Relaxed structures from a DFT study of the CsCl-type NiAl(110) / 12.1 C atoms per nm² / CsCl-type NiAl(110) junction

They can include metastable forms and reference structures, such as a clean host or a free molecule. Learned potentials proposed many of the starting structures, and made any amorphous part.

The stack (Al53C7Ni53), relaxed in r2SCAN under constraints:
113
Lattice="7.0148 0 0 2.3382 8.267 0 0 0 34" pbc="T T F"
Ni 3.507 0 6.5
Al 5.846 0.827 6.5
Ni 1.169 1.653 6.5
Al 3.507 2.48 6.5
Ni 5.846 3.307 6.5
Al 1.169 4.133 6.5
Ni 3.507 4.96 6.5
Al 5.846 5.787 6.5
Ni 8.184 6.614 6.5
Al 3.507 7.44 6.5
Ni 0 0 8.525
Al 2.338 0.827 8.525
Ni 4.676 1.653 8.525
Al 7.015 2.48 8.525
Ni 2.338 3.307 8.525
Al 4.676 4.133 8.525
Ni 7.015 4.96 8.525
Al 2.338 5.787 8.525
Ni 4.676 6.614 8.525
Al 7.015 7.44 8.525
Ni 5.864 3.317 10.538
Al 1.183 4.128 10.539
Ni 3.528 4.961 10.509
Al 5.846 5.795 10.546
Ni 8.171 6.619 10.544
Al 3.498 7.447 10.545
Al 5.838 0.828 10.565
Ni 1.17 1.651 10.552
Al 3.513 2.475 10.567
Ni 5.829 8.265 10.563
Al 4.7 4.136 12.524
Al 2.357 5.775 12.491
Al 2.312 0.823 12.592
Ni 4.672 1.632 12.644
Al 7.017 2.462 12.564
Ni 2.325 3.295 12.62
Ni 7.044 4.955 12.561
Ni 4.647 6.63 12.583
Al 6.974 7.443 12.569
Ni 2.335 8.253 12.62
Ni 3.556 4.996 14.426
Ni 8.202 6.566 14.411
Ni 5.91 3.341 14.508
Al 5.785 0.742 14.631
Ni 1.071 1.557 14.576
Al 3.558 2.552 14.553
Al 1.213 4.177 14.619
Al 5.866 5.781 14.587
Ni 5.683 8.248 14.597
Al 3.407 7.349 14.813
C 2.604 0.371 16.66
C 5.237 0.755 16.656
C 3.843 1.161 16.652
C 1.476 1.373 16.66
Al 6.611 2.215 16.661
C 3.531 2.562 16.655
C 2.108 2.671 16.653
C 1.536 3.964 16.659
Al 4.482 4.295 16.658
Ni 6.811 4.693 16.661
Ni 2.391 5.652 16.657
Ni 4.953 6.728 16.657
Al 7.466 7.073 16.656
Al 3.398 7.336 18.503
Al 5.776 0.732 18.684
Ni 1.065 1.545 18.742
Al 1.204 4.163 18.699
Al 5.855 5.772 18.73
Ni 5.671 8.238 18.722
Al 3.55 2.541 18.761
Ni 5.902 3.331 18.81
Ni 3.546 4.982 18.892
Ni 8.189 6.553 18.902
Al 2.301 0.81 20.727
Ni 4.662 1.618 20.671
Ni 2.316 3.281 20.697
Ni 4.636 6.617 20.735
Al 6.963 7.43 20.747
Ni 9.339 8.239 20.695
Al 7.007 2.448 20.753
Al 4.689 4.122 20.794
Ni 7.033 4.942 20.756
Al 2.345 5.762 20.825
Al 3.501 2.458 22.75
Al 5.826 0.81 22.751
Ni 1.158 1.635 22.766
Ni 5.852 3.299 22.779
Al 1.171 4.111 22.777
Ni 3.515 4.944 22.806
Al 5.833 5.777 22.771
Ni 8.158 6.602 22.773
Al 3.485 7.43 22.772
Ni 5.817 8.247 22.755
Al 2.324 0.807 24.792
Ni 4.662 1.633 24.792
Al 7.001 2.46 24.792
Ni 2.324 3.287 24.792
Al 4.662 4.113 24.792
Ni 7.001 4.94 24.792
Al 2.324 5.767 24.792
Ni 4.662 6.593 24.792
Al 7.001 7.42 24.792
Ni 9.339 8.247 24.792
Al 5.832 0.807 26.817
Ni 1.155 1.633 26.817
Al 3.493 2.46 26.817
Ni 5.832 3.287 26.817
Al 8.17 4.113 26.817
Ni 3.493 4.94 26.817
Al 5.832 5.767 26.817
Ni 8.17 6.593 26.817
Al 3.493 7.42 26.817
Ni 5.832 8.247 26.817

The stack (Al53C7Ni53), relaxed in r2SCAN under constraints:
113
Lattice="7.0148 0 0 2.3382 8.267 0 0 0 34" pbc="T T F"
Ni 3.507 0 6.5
Al 5.846 0.827 6.5
Ni 1.169 1.653 6.5
Al 3.507 2.48 6.5
Ni 5.846 3.307 6.5
Al 1.169 4.133 6.5
Ni 3.507 4.96 6.5
Al 5.846 5.787 6.5
Ni 8.184 6.614 6.5
Al 3.507 7.44 6.5
Ni 0 0 8.525
Al 2.338 0.827 8.525
Ni 4.676 1.653 8.525
Al 7.015 2.48 8.525
Ni 2.338 3.307 8.525
Al 4.676 4.133 8.525
Ni 7.015 4.96 8.525
Al 2.338 5.787 8.525
Ni 4.676 6.614 8.525
Al 7.015 7.44 8.525
Al 5.841 0.819 10.534
Ni 1.152 1.649 10.544
Al 3.484 2.481 10.549
Ni 5.817 3.287 10.543
Ni 3.506 4.956 10.534
Ni 8.193 6.617 10.527
Al 3.521 7.431 10.547
Ni 5.858 8.257 10.54
Al 8.165 4.132 10.563
Al 5.855 5.77 10.565
Al 2.331 0.837 12.52
Al 2.33 5.785 12.537
Ni 0.006 0.006 12.556
Ni 4.657 1.625 12.554
Al 6.977 2.468 12.556
Ni 2.29 3.323 12.621
Al 4.65 4.115 12.568
Ni 4.716 6.584 12.605
Al 7.052 7.404 12.575
Ni 6.997 4.938 12.674
Ni 3.506 0.054 14.449
Al 3.57 7.485 14.499
Al 5.81 0.754 14.601
Ni 1.116 1.63 14.553
Al 3.453 2.448 14.592
Ni 5.757 3.21 14.556
Ni 3.42 4.92 14.551
Ni 8.39 6.594 14.642
Al 8.104 4.069 14.664
Al 5.861 5.781 14.652
C 2.841 6.135 16.057
Al 2.37 0.795 16.562
Ni 4.761 1.652 16.597
Al 7.075 2.568 16.638
Ni 6.926 7.458 16.57
Ni 6.979 0.114 16.681
Al 4.493 4.001 16.675
C 8.086 4.528 16.737
C 3.725 7.085 16.709
C 2.533 4.925 16.805
C 5.81 5.717 16.757
C 7.209 5.607 17.211
C 5.024 6.87 17.283
Al 5.592 0.542 18.656
Ni 0.946 1.409 18.702
Al 3.28 2.189 18.7
Ni 3.211 4.649 18.745
Ni 5.573 2.977 18.763
Al 7.909 3.857 18.787
Al 3.203 7.161 18.784
Ni 5.594 7.979 18.775
Al 5.549 5.434 18.898
Ni 7.855 6.396 18.86
Ni 4.401 1.316 20.711
Ni 2.062 2.991 20.714
Ni 9.045 7.951 20.749
Al 2.052 0.521 20.763
Al 6.733 2.149 20.763
Al 4.379 3.794 20.788
Ni 6.728 4.621 20.793
Al 2.05 5.466 20.784
Ni 4.36 6.293 20.798
Al 6.71 7.135 20.83
Al 5.542 0.501 22.799
Ni 0.866 1.314 22.784
Al 3.212 2.149 22.782
Ni 5.555 2.975 22.797
Al 7.899 3.791 22.797
Ni 3.212 4.632 22.809
Al 5.548 5.457 22.808
Ni 7.888 6.274 22.822
Al 3.201 7.118 22.804
Ni 5.535 7.943 22.814
Al 2.039 0.495 24.821
Ni 4.378 1.322 24.821
Al 6.716 2.149 24.821
Ni 2.039 2.975 24.821
Al 4.378 3.802 24.821
Ni 6.716 4.629 24.821
Al 2.039 5.456 24.821
Ni 4.378 6.282 24.821
Al 6.716 7.109 24.821
Ni 9.054 7.936 24.821
Al 5.547 0.495 26.846
Ni 0.87 1.322 26.846
Al 3.208 2.149 26.846
Ni 5.547 2.975 26.846
Al 7.885 3.802 26.846
Ni 3.208 4.629 26.846
Al 5.547 5.456 26.846
Ni 7.885 6.282 26.846
Al 3.208 7.109 26.846
Ni 5.547 7.936 26.846

The stack (Al53C7Ni53), relaxed in r2SCAN under constraints:
113
Lattice="7.0148 0 0 2.3382 8.267 0 0 0 34" pbc="T T F"
Ni 3.507 0 6.5
Al 5.846 0.827 6.5
Ni 1.169 1.653 6.5
Al 3.507 2.48 6.5
Ni 5.846 3.307 6.5
Al 1.169 4.133 6.5
Ni 3.507 4.96 6.5
Al 5.846 5.787 6.5
Ni 8.184 6.614 6.5
Al 3.507 7.44 6.5
Ni 0 0 8.525
Al 2.338 0.827 8.525
Ni 4.676 1.653 8.525
Al 7.015 2.48 8.525
Ni 2.338 3.307 8.525
Al 4.676 4.133 8.525
Ni 7.015 4.96 8.525
Al 2.338 5.787 8.525
Ni 4.676 6.614 8.525
Al 7.015 7.44 8.525
Al 5.851 0.82 10.541
Ni 1.166 1.65 10.543
Al 3.5 2.48 10.541
Ni 3.503 4.957 10.528
Ni 8.182 6.614 10.523
Ni 5.858 8.264 10.532
Ni 5.83 3.297 10.553
Al 8.169 4.134 10.553
Al 5.84 5.786 10.569
Al 3.519 7.434 10.557
Al 2.338 0.838 12.529
Al 2.341 5.79 12.526
Ni 4.68 1.65 12.557
Al 6.998 2.464 12.554
Ni 2.323 3.309 12.581
Al 4.656 4.138 12.563
Ni 6.989 4.953 12.626
Al 7.043 7.43 12.569
Ni 2.352 8.266 12.59
Ni 4.689 6.608 12.661
Ni 3.516 0.106 14.449
Ni 5.796 3.275 14.544
Al 5.845 0.771 14.628
Ni 1.179 1.671 14.575
Al 3.506 2.498 14.599
Al 8.126 4.08 14.554
Ni 3.438 4.938 14.58
Ni 8.365 6.568 14.593
Al 3.569 7.522 14.623
Al 5.89 5.832 14.65
C 2.063 5.312 15.991
Ni 7.047 7.577 16.543
Al 2.482 0.932 16.598
Ni 4.861 1.788 16.61
Al 7.163 2.652 16.639
Ni 0.106 0.197 16.657
Al 4.707 4.145 16.665
C 8.007 4.586 16.697
C 3.246 5.625 16.714
C 5.924 5.915 16.772
C 3.757 6.979 16.771
C 7.255 5.705 17.279
C 5.134 7.053 17.265
Al 5.73 0.691 18.643
Ni 1.081 1.555 18.715
Al 3.429 2.382 18.678
Al 8.128 4.008 18.738
Ni 5.742 3.134 18.761
Ni 3.422 4.829 18.757
Ni 7.994 6.531 18.843
Al 3.325 7.348 18.789
Ni 5.709 8.165 18.756
Al 5.719 5.61 18.916
Ni 4.546 1.492 20.698
Ni 2.224 3.16 20.715
Ni 9.188 8.121 20.746
Al 2.203 0.695 20.763
Al 6.89 2.317 20.759
Al 4.545 3.966 20.783
Ni 6.91 4.776 20.788
Al 2.216 5.633 20.77
Ni 4.514 6.476 20.785
Al 6.862 7.309 20.812
Al 5.697 0.676 22.789
Ni 1.025 1.491 22.786
Al 3.375 2.322 22.776
Ni 5.719 3.151 22.794
Al 8.063 3.965 22.793
Ni 3.376 4.805 22.801
Al 5.711 5.63 22.794
Ni 8.049 6.45 22.805
Al 3.358 7.291 22.797
Ni 5.691 8.111 22.802
Al 2.201 0.671 24.812
Ni 4.539 1.498 24.812
Al 6.878 2.325 24.812
Ni 2.201 3.151 24.812
Al 4.539 3.978 24.812
Ni 6.878 4.805 24.812
Al 2.201 5.631 24.812
Ni 4.539 6.458 24.812
Al 6.878 7.285 24.812
Ni 9.216 8.111 24.812
Al 5.709 0.671 26.837
Ni 1.032 1.498 26.837
Al 3.37 2.325 26.837
Ni 5.709 3.151 26.837
Al 8.047 3.978 26.837
Ni 3.37 4.805 26.837
Al 5.709 5.631 26.837
Ni 8.047 6.458 26.837
Al 3.37 7.285 26.837
Ni 5.709 8.111 26.837

The stack (Al53C7Ni53), relaxed in r2SCAN under constraints:
113
Lattice="7.0148 0 0 2.3382 8.267 0 0 0 34" pbc="T T F"
Ni 3.507 0 6.5
Al 5.846 0.827 6.5
Ni 1.169 1.653 6.5
Al 3.507 2.48 6.5
Ni 5.846 3.307 6.5
Al 1.169 4.133 6.5
Ni 3.507 4.96 6.5
Al 5.846 5.787 6.5
Ni 8.184 6.614 6.5
Al 3.507 7.44 6.5
Ni 0 0 8.525
Al 2.338 0.827 8.525
Ni 4.676 1.653 8.525
Al 7.015 2.48 8.525
Ni 2.338 3.307 8.525
Al 4.676 4.133 8.525
Ni 7.015 4.96 8.525
Al 2.338 5.787 8.525
Ni 4.676 6.614 8.525
Al 7.015 7.44 8.525
Ni 1.171 1.653 10.535
Ni 5.839 3.308 10.526
Al 8.178 4.136 10.54
Ni 3.504 4.953 10.528
Ni 8.18 6.616 10.528
Ni 5.835 8.255 10.54
Al 5.845 0.818 10.569
Al 3.506 2.469 10.554
Al 5.837 5.79 10.553
Al 3.5 7.44 10.567
Al 6.97 2.491 12.537
Al 4.678 4.131 12.537
Al 2.353 5.789 12.534
Al 2.317 0.81 12.584
Ni 4.648 1.625 12.608
Ni 2.309 3.294 12.563
Ni 7.012 4.957 12.58
Ni 4.675 6.624 12.632
Al 7.025 7.425 12.558
Ni 0.019 0.002 12.66
Ni 0.999 1.694 14.519
Al 3.468 2.473 14.532
Ni 3.541 4.917 14.49
Ni 8.219 6.567 14.527
Al 5.807 0.799 14.646
Ni 5.811 3.365 14.612
Al 1.189 4.172 14.587
Al 5.86 5.805 14.624
Ni 5.857 8.182 14.585
Al 3.472 7.386 14.795
C 2.025 1.825 16.16
C 3.104 0.83 16.259
Al 6.954 2.332 16.624
Al 4.639 4.421 16.639
Ni 7.066 4.873 16.633
Al 7.437 7.296 16.64
Ni 2.528 5.856 16.718
Ni 5.019 7.056 16.72
C 4.177 1.471 17.03
C 2.391 2.944 17.011
C 5.528 0.954 17.179
C 1.704 4.184 17.243
C 3.72 2.726 17.542
Al 4.164 5.931 18.816
Ni 6.54 1.624 18.93
Al 6.569 4.124 18.912
Ni 6.538 6.583 18.905
Al 8.935 7.469 18.871
Al 4.207 0.788 19.041
Ni 1.876 5.004 18.989
Ni 1.899 0.03 19.078
Al 1.861 2.475 19.063
Ni 4.282 3.513 19.147
Ni 5.343 4.986 20.929
Al 0.683 0.838 20.986
Ni 3.044 1.656 21.006
Al 5.391 2.479 20.997
Ni 7.692 3.336 20.956
Al 2.999 4.17 21.028
Al 7.686 5.809 20.962
Ni 3.012 6.624 20.953
Al 5.374 7.431 20.977
Ni 7.731 8.263 20.954
Ni 1.856 0.013 22.998
Al 4.204 0.826 23.008
Ni 6.539 1.674 23.022
Al 1.85 2.497 23.006
Ni 4.194 3.311 23.013
Al 6.525 4.151 22.994
Ni 1.847 4.987 23.022
Al 4.19 5.798 23.002
Ni 6.525 6.613 22.986
Al 8.868 7.452 23.002
Ni 5.354 0.006 25.026
Al 0.678 0.833 25.026
Ni 3.016 1.66 25.026
Al 5.354 2.486 25.026
Ni 7.693 3.313 25.026
Al 3.016 4.14 25.026
Ni 5.354 4.966 25.026
Al 7.693 5.793 25.026
Ni 3.016 6.62 25.026
Al 5.354 7.446 25.026
Ni 1.847 0.006 27.051
Al 4.185 0.833 27.051
Ni 6.524 1.66 27.051
Al 1.847 2.486 27.051
Ni 4.185 3.313 27.051
Al 6.524 4.14 27.051
Ni 1.847 4.966 27.051
Al 4.185 5.793 27.051
Ni 6.524 6.62 27.051
Al 8.862 7.446 27.051

The stack (Al52C7Ni52), relaxed in r2SCAN under constraints:
111
Lattice="7.0148 0 0 2.3382 8.267 0 0 0 34" pbc="T T F"
Ni 3.507 0 6.5
Al 5.846 0.827 6.5
Ni 1.169 1.653 6.5
Al 3.507 2.48 6.5
Ni 5.846 3.307 6.5
Al 1.169 4.133 6.5
Ni 3.507 4.96 6.5
Al 5.846 5.787 6.5
Ni 8.184 6.614 6.5
Al 3.507 7.44 6.5
Ni 0 0 8.525
Al 2.338 0.827 8.525
Ni 4.676 1.653 8.525
Al 7.015 2.48 8.525
Ni 2.338 3.307 8.525
Al 4.676 4.133 8.525
Ni 7.015 4.96 8.525
Al 2.338 5.787 8.525
Ni 4.676 6.614 8.525
Al 7.015 7.44 8.525
Al 3.522 2.466 10.546
Ni 5.859 3.3 10.547
Al 1.166 4.121 10.544
Ni 3.487 4.951 10.513
Al 5.822 5.788 10.542
Ni 8.157 6.6 10.533
Ni 5.838 8.259 10.537
Al 5.851 0.822 10.572
Ni 1.182 1.653 10.556
Al 3.493 7.44 10.566
Al 4.657 4.135 12.506
Al 2.31 5.771 12.511
Al 2.362 0.817 12.576
Ni 4.682 1.654 12.639
Al 7.048 2.464 12.575
Ni 2.368 3.27 12.573
Ni 6.973 4.957 12.555
Ni 4.659 6.63 12.631
Al 6.999 7.453 12.554
Ni 0.004 0.01 12.667
Ni 5.851 3.363 14.448
Ni 3.442 4.935 14.432
Ni 8.101 6.532 14.468
Ni 3.584 0.076 14.574
Ni 1.365 1.632 14.604
Al 8.172 4.101 14.554
Al 5.777 5.764 14.61
Al 3.425 7.356 14.622
Al 5.896 0.885 14.654
Al 3.607 2.567 14.771
C 1.979 1.143 16.551
Ni 1.973 3.09 16.637
Ni 4.529 4.144 16.629
Ni 7.111 5.062 16.571
Al 7.336 7.547 16.559
C 3.108 0.144 16.656
C 0.748 0.322 16.678
C 6.385 0.748 16.702
Al 6.453 2.692 16.666
Al 2.436 5.528 16.706
C 5.386 5.82 16.706
C 3.392 7.223 16.787
C 4.804 7.111 16.865
Al 3.237 2.057 18.404
Ni 5.884 7.939 18.634
Al 5.827 0.556 18.678
Al 7.879 3.778 18.686
Al 5.545 5.388 18.688
Ni 7.928 6.261 18.719
Ni 5.455 2.993 18.849
Ni 3.201 4.409 18.76
Al 2.034 0.436 20.486
Ni 4.384 1.295 20.591
Ni 4.397 6.271 20.63
Al 6.778 2.099 20.654
Ni 2.092 2.908 20.674
Ni 6.727 4.579 20.698
Al 2.091 5.425 20.651
Al 6.748 7.063 20.676
Ni 9.081 7.873 20.688
Al 4.374 3.794 20.767
Ni 0.924 1.269 22.629
Ni 5.568 7.918 22.648
Al 5.574 0.46 22.665
Al 3.246 2.096 22.677
Ni 5.591 2.933 22.69
Al 7.919 3.753 22.683
Ni 3.214 4.59 22.724
Al 5.563 5.435 22.684
Ni 7.914 6.237 22.674
Al 3.247 7.07 22.674
Al 2.071 0.458 24.697
Ni 4.409 1.285 24.697
Al 6.747 2.112 24.697
Ni 2.071 2.938 24.697
Al 4.409 3.765 24.697
Ni 6.747 4.592 24.697
Al 2.071 5.419 24.697
Ni 4.409 6.245 24.697
Al 6.747 7.072 24.697
Ni 9.086 7.899 24.697
Al 5.578 0.458 26.722
Ni 0.902 1.285 26.722
Al 3.24 2.112 26.722
Ni 5.578 2.938 26.722
Al 7.917 3.765 26.722
Ni 3.24 4.592 26.722
Al 5.578 5.419 26.722
Ni 7.917 6.245 26.722
Al 3.24 7.072 26.722
Ni 5.578 7.899 26.722

The stack (Al53C7Ni53), relaxed in r2SCAN under constraints:
113
Lattice="7.0148 0 0 2.3382 8.267 0 0 0 34" pbc="T T F"
Ni 3.507 0 6.5
Al 5.846 0.827 6.5
Ni 1.169 1.653 6.5
Al 3.507 2.48 6.5
Ni 5.846 3.307 6.5
Al 1.169 4.133 6.5
Ni 3.507 4.96 6.5
Al 5.846 5.787 6.5
Ni 8.184 6.614 6.5
Al 3.507 7.44 6.5
Ni 0 0 8.525
Al 2.338 0.827 8.525
Ni 4.676 1.653 8.525
Al 7.015 2.48 8.525
Ni 2.338 3.307 8.525
Al 4.676 4.133 8.525
Ni 7.015 4.96 8.525
Al 2.338 5.787 8.525
Ni 4.676 6.614 8.525
Al 7.015 7.44 8.525
Ni 3.513 0.005 10.541
Al 5.847 0.827 10.55
Ni 1.174 1.652 10.533
Al 3.502 2.483 10.544
Ni 5.844 3.315 10.529
Ni 3.495 4.95 10.522
Ni 8.18 6.605 10.538
Al 8.182 4.132 10.562
Al 5.835 5.796 10.561
Al 3.52 7.427 10.557
Al 7.034 2.485 12.525
Al 4.673 4.144 12.534
Al 2.327 5.777 12.55
Al 2.349 0.824 12.564
Ni 4.65 1.67 12.572
Ni 2.36 3.283 12.626
Ni 6.988 4.98 12.606
Al 7.003 7.451 12.559
Ni 2.367 8.247 12.554
Ni 4.682 6.626 12.681
Al 5.893 0.853 14.474
Ni 1.189 1.677 14.53
Ni 5.892 3.273 14.48
Ni 3.474 4.936 14.492
Ni 3.557 0.098 14.581
Al 8.188 4.18 14.6
Ni 8.13 6.627 14.55
Al 3.422 7.397 14.642
Al 3.635 2.584 14.738
Al 5.802 5.723 14.685
C 2.709 1.36 16.176
C 1.32 1.511 16.551
Al 6.686 2.724 16.639
C 3.413 0.192 16.691
Ni 4.7 4.25 16.696
Ni 7.234 5.185 16.697
Al 2.581 5.628 16.727
Al 7.568 7.598 16.676
Ni 2.251 3.228 16.802
C 5.467 5.967 16.753
C 4.908 7.291 16.82
C 3.462 7.418 16.82
C 0.592 0.468 17.249
Al 3.656 2.378 18.669
Al 6.038 0.726 18.784
Al 1.165 4.047 18.806
Al 5.827 5.575 18.758
Ni 6.041 8.231 18.763
Ni 1.291 1.58 18.851
Ni 5.901 3.133 18.88
Ni 3.488 4.749 18.9
Ni 8.147 6.472 18.868
Al 3.517 7.254 18.884
Al 2.413 0.663 20.784
Ni 4.743 1.496 20.793
Al 7.075 2.334 20.84
Ni 2.388 3.122 20.783
Ni 7.01 4.825 20.809
Al 2.355 5.617 20.844
Ni 4.722 6.452 20.773
Al 7.044 7.299 20.829
Ni 2.371 8.094 20.839
Al 4.702 3.973 20.853
Al 5.898 0.685 22.846
Ni 1.235 1.503 22.826
Al 3.56 2.33 22.834
Ni 5.896 3.165 22.843
Al 1.211 3.979 22.835
Al 5.879 5.643 22.846
Ni 8.225 6.461 22.85
Al 3.561 7.286 22.836
Ni 5.896 8.128 22.837
Ni 3.536 4.803 22.86
Al 2.39 0.686 24.861
Ni 4.728 1.513 24.861
Al 7.066 2.339 24.861
Ni 2.39 3.166 24.861
Al 4.728 3.993 24.861
Ni 7.066 4.819 24.861
Al 2.39 5.646 24.861
Ni 4.728 6.473 24.861
Al 7.066 7.3 24.861
Ni 2.39 8.126 24.861
Al 5.897 0.686 26.886
Ni 1.221 1.513 26.886
Al 3.559 2.339 26.886
Ni 5.897 3.166 26.886
Al 1.221 3.993 26.886
Ni 3.559 4.819 26.886
Al 5.897 5.646 26.886
Ni 8.235 6.473 26.886
Al 3.559 7.3 26.886
Ni 5.897 8.126 26.886

The stack (Al53C7Ni53), relaxed in r2SCAN under constraints:
113
Lattice="7.0148 0 0 2.3382 8.267 0 0 0 34" pbc="T T F"
Ni 3.507 0 6.5
Al 5.846 0.827 6.5
Ni 1.169 1.653 6.5
Al 3.507 2.48 6.5
Ni 5.846 3.307 6.5
Al 1.169 4.133 6.5
Ni 3.507 4.96 6.5
Al 5.846 5.787 6.5
Ni 8.184 6.614 6.5
Al 3.507 7.44 6.5
Ni 0 0 8.525
Al 2.338 0.827 8.525
Ni 4.676 1.653 8.525
Al 7.015 2.48 8.525
Ni 2.338 3.307 8.525
Al 4.676 4.133 8.525
Ni 7.015 4.96 8.525
Al 2.338 5.787 8.525
Ni 4.676 6.614 8.525
Al 7.015 7.44 8.525
Al 5.841 0.825 10.546
Ni 1.158 1.65 10.515
Al 3.503 2.484 10.546
Ni 5.842 3.303 10.532
Ni 3.508 4.97 10.549
Ni 8.196 6.617 10.541
Ni 5.846 8.261 10.535
Al 8.182 4.137 10.568
Al 5.852 5.787 10.556
Al 3.51 7.439 10.555
Al 2.33 0.836 12.512
Al 7.013 2.474 12.537
Al 7.029 7.441 12.55
Ni 4.674 1.663 12.586
Ni 2.358 3.311 12.611
Al 4.682 4.144 12.556
Ni 6.99 4.965 12.627
Al 2.346 5.792 12.571
Ni 4.693 6.617 12.613
Ni 9.336 8.262 12.603
Ni 3.474 0.062 14.455
Ni 1.166 1.599 14.503
Ni 5.854 3.292 14.528
Al 3.52 2.521 14.626
Al 1.2 4.133 14.561
Ni 3.606 5.055 14.566
Ni 8.21 6.602 14.57
Al 3.503 7.454 14.639
Al 5.796 0.807 14.656
Al 5.906 5.898 14.702
C 7.825 5.787 16.35
Al 2.526 0.69 16.541
Al 7.155 2.586 16.504
Al 4.897 4.306 16.545
Ni 0.067 0.232 16.64
Ni 7.067 7.561 16.622
Ni 4.797 1.899 16.671
C 3.362 5.668 16.67
C 6.488 5.605 16.825
C 2.003 5.078 16.88
C 1.862 3.639 16.969
C 2.952 2.677 17.189
C 3.433 7.028 17.151
Al 4.162 0.531 18.73
Ni 6.434 1.475 18.75
Ni 6.428 6.304 18.72
Al 8.734 7.19 18.671
Ni 4.14 7.945 18.679
Al 1.752 2.139 18.816
Ni 4.092 3.122 18.778
Al 6.428 3.89 18.829
Al 4.057 5.546 18.794
Ni 1.763 4.631 18.888
Al 0.572 0.535 20.748
Ni 2.929 1.307 20.741
Ni 2.879 6.34 20.737
Ni 7.611 7.977 20.734
Al 5.253 2.194 20.78
Ni 7.608 3.021 20.78
Al 2.926 3.825 20.829
Ni 5.225 4.683 20.767
Al 7.578 5.514 20.784
Al 5.258 7.147 20.76
Al 4.1 0.54 22.792
Ni 6.441 1.387 22.792
Al 1.762 2.189 22.796
Ni 4.098 3.019 22.823
Al 6.424 3.857 22.797
Ni 1.744 4.678 22.815
Al 4.079 5.513 22.795
Ni 6.42 6.33 22.799
Al 8.763 7.166 22.794
Ni 4.092 7.99 22.783
Al 0.587 0.552 24.817
Ni 2.925 1.379 24.817
Al 5.263 2.205 24.817
Ni 7.602 3.032 24.817
Al 2.925 3.859 24.817
Ni 5.263 4.686 24.817
Al 7.602 5.512 24.817
Ni 2.925 6.339 24.817
Al 5.263 7.166 24.817
Ni 7.602 7.992 24.817
Al 4.094 0.552 26.842
Ni 6.433 1.379 26.842
Al 1.756 2.205 26.842
Ni 4.094 3.032 26.842
Al 6.433 3.859 26.842
Ni 1.756 4.686 26.842
Al 4.094 5.512 26.842
Ni 6.433 6.339 26.842
Al 8.771 7.166 26.842
Ni 4.094 7.992 26.842

The stack (Al53C7Ni53), relaxed in r2SCAN under constraints:
113
Lattice="7.0148 0 0 2.3382 8.267 0 0 0 34" pbc="T T F"
Ni 3.507 0 6.5
Al 5.846 0.827 6.5
Ni 1.169 1.653 6.5
Al 3.507 2.48 6.5
Ni 5.846 3.307 6.5
Al 1.169 4.133 6.5
Ni 3.507 4.96 6.5
Al 5.846 5.787 6.5
Ni 8.184 6.614 6.5
Al 3.507 7.44 6.5
Ni 0 0 8.525
Al 2.338 0.827 8.525
Ni 4.676 1.653 8.525
Al 7.015 2.48 8.525
Ni 2.338 3.307 8.525
Al 4.676 4.133 8.525
Ni 7.015 4.96 8.525
Al 2.338 5.787 8.525
Ni 4.676 6.614 8.525
Al 7.015 7.44 8.525
Al 5.848 0.808 10.547
Ni 1.171 1.651 10.538
Al 3.501 2.474 10.54
Ni 5.838 3.286 10.542
Al 8.167 4.132 10.547
Ni 3.491 4.966 10.539
Ni 8.175 6.601 10.53
Ni 5.847 8.256 10.549
Al 5.837 5.779 10.56
Al 3.503 7.436 10.561
Al 2.314 0.835 12.547
Al 4.671 4.107 12.526
Ni 4.683 1.63 12.563
Al 7.017 2.442 12.551
Ni 2.307 3.312 12.561
Ni 6.981 4.932 12.619
Al 2.311 5.786 12.569
Ni 4.668 6.611 12.621
Al 7.019 7.417 12.573
Ni 9.34 8.242 12.617
Ni 3.569 4.904 14.443
Ni 3.468 0.075 14.462
Ni 5.848 3.22 14.512
Ni 1.171 1.672 14.636
Al 3.5 2.48 14.56
Al 8.156 4.135 14.605
Al 5.843 5.802 14.638
Ni 8.211 6.579 14.62
Al 5.803 0.751 14.65
Al 3.518 7.45 14.653
C 8.486 5.412 16.3
Al 4.815 4.052 16.526
Ni 4.721 1.742 16.618
Ni 2.302 3.281 16.59
Ni 6.818 7.599 16.61
Ni 7.01 0.036 16.69
Al 2.391 0.828 16.655
Al 7.015 2.428 16.66
C 3.637 6.773 16.699
C 5.979 5.762 16.789
C 2.843 5.571 16.901
C 7.412 5.801 17.211
C 5.027 6.816 17.278
C 3.253 4.608 17.864
Al 5.567 0.654 18.643
Ni 1.052 1.59 18.712
Al 3.373 2.521 18.682
Al 8.102 4.092 18.733
Ni 5.813 3.028 18.78
Al 3.142 7.382 18.824
Ni 5.503 8.014 18.804
Al 5.12 5.347 18.866
Ni 7.803 6.542 18.924
Ni 4.392 1.467 20.685
Ni 6.695 4.757 20.687
Al 2.046 0.648 20.797
Al 6.755 2.254 20.812
Ni 2.055 3.084 20.809
Al 2.054 5.583 20.806
Ni 4.353 6.447 20.848
Ni 8.991 8.046 20.809
Al 4.396 3.879 20.899
Al 6.669 7.263 20.863
Al 5.516 0.621 22.828
Ni 0.863 1.445 22.819
Al 3.209 2.249 22.833
Al 7.868 3.925 22.815
Ni 3.189 4.75 22.828
Al 5.544 5.56 22.836
Al 3.171 7.237 22.848
Ni 5.556 3.085 22.865
Ni 7.86 6.393 22.853
Ni 5.499 8.031 22.854
Al 2.023 0.609 24.859
Ni 4.361 1.436 24.859
Al 6.699 2.262 24.859
Ni 2.023 3.089 24.859
Al 4.361 3.916 24.859
Ni 6.699 4.743 24.859
Al 2.023 5.569 24.859
Ni 4.361 6.396 24.859
Al 6.699 7.223 24.859
Ni 9.038 8.049 24.859
Al 5.53 0.609 26.884
Ni 0.854 1.436 26.884
Al 3.192 2.262 26.884
Ni 5.53 3.089 26.884
Al 7.868 3.916 26.884
Ni 3.192 4.743 26.884
Al 5.53 5.569 26.884
Ni 7.868 6.396 26.884
Al 3.192 7.223 26.884
Ni 5.53 8.049 26.884
